Relaxed structures: P42/mnm TiO2(100) on C2/m Ga2O3(100)

4 cells of TiO2(100) on 3 of Ga2O3(100), with [001] along [001]; the film is strained by −0.6% and −1.8% in the plane and +1.4% along its normal. The learned potential PET-MAD placed the film on the substrate, for up to three pairs of terminations. DFT then relaxed up to 6 Å on each side of the interface, with the rest of the substrate held and the rest of the film rigid, and the same atoms of each slab alone.

The strained slab of P42/mnm TiO2(100) alone (64 O and 32 Ti atoms), relaxed in r2SCAN+rVV10:
96
Lattice="0 5.807 0 -9.119 0 0 0 0 32" pbc="T T F"
O -8.139 1.464 6.916
O -3.58 1.464 6.917
O -8.139 4.368 6.916
O -3.579 4.368 6.916
Ti -7.623 0.012 7.905
Ti -3.064 0.012 7.905
Ti -7.623 2.915 7.904
Ti -3.064 2.915 7.905
O -6.429 1.465 8.681
O -1.87 1.465 8.68
O -6.429 4.369 8.68
O -1.87 4.369 8.681
O -8.807 0.013 9.312
O -4.247 0.013 9.312
O -8.807 2.917 9.312
O -4.247 2.916 9.312
Ti -5.295 1.465 10.162
Ti -0.734 1.464 10.161
Ti -5.293 4.369 10.16
Ti -0.735 4.368 10.162
O -6.143 0.013 11.06
O -1.584 0.013 11.06
O -6.143 2.917 11.06
O -1.584 2.916 11.06
O -8.422 1.465 11.61
O -3.863 1.465 11.611
O -8.422 4.369 11.611
O -3.862 4.369 11.61
Ti -7.549 0.01 12.51
Ti -2.989 0.01 12.51
Ti -7.549 2.913 12.51
Ti -2.989 2.913 12.51
O -6.653 1.466 13.421
O -2.094 1.466 13.421
O -6.653 4.369 13.421
O -2.094 4.369 13.421
O -8.932 0.016 13.926
O -4.372 0.016 13.926
O -8.932 2.919 13.926
O -4.372 2.919 13.926
Ti -5.269 1.462 14.836
Ti -0.71 1.462 14.836
Ti -5.269 4.366 14.836
Ti -0.71 4.366 14.836
O -6.165 0.007 15.747
O -1.606 0.007 15.747
O -6.165 2.911 15.747
O -1.606 2.911 15.747
O -8.443 1.458 16.251
O -3.883 1.458 16.251
O -8.443 4.362 16.251
O -3.883 4.362 16.251
Ti -7.549 0.01 17.163
Ti -2.989 0.01 17.163
Ti -7.549 2.913 17.163
Ti -2.989 2.913 17.163
O -6.653 1.466 18.075
O -2.094 1.466 18.075
O -6.653 4.369 18.075
O -2.094 4.369 18.075
O -8.932 0.016 18.579
O -4.372 0.016 18.579
O -8.932 2.919 18.579
O -4.372 2.919 18.579
Ti -5.269 1.462 19.488
Ti -0.71 1.462 19.488
Ti -5.269 4.366 19.488
Ti -0.71 4.366 19.488
O -6.13 0.014 20.396
O -1.57 0.014 20.396
O -6.13 2.918 20.396
O -1.57 2.918 20.396
O -8.415 1.466 20.938
O -3.855 1.466 20.938
O -8.415 4.369 20.938
O -3.855 4.369 20.938
Ti -7.578 0.014 21.838
Ti -3.018 0.014 21.838
Ti -7.578 2.918 21.838
Ti -3.018 2.918 21.838
O -6.53 1.465 22.696
O -1.971 1.465 22.696
O -6.53 4.368 22.696
O -1.971 4.368 22.696
O -8.704 0.015 23.321
O -4.144 0.015 23.321
O -8.704 2.918 23.321
O -4.144 2.918 23.321
Ti -5.344 1.46 24.094
Ti -0.784 1.46 24.094
Ti -5.344 4.364 24.094
Ti -0.784 4.364 24.094
O -5.855 0.012 25.086
O -1.296 0.012 25.086
O -5.855 2.916 25.086
O -1.296 2.916 25.086
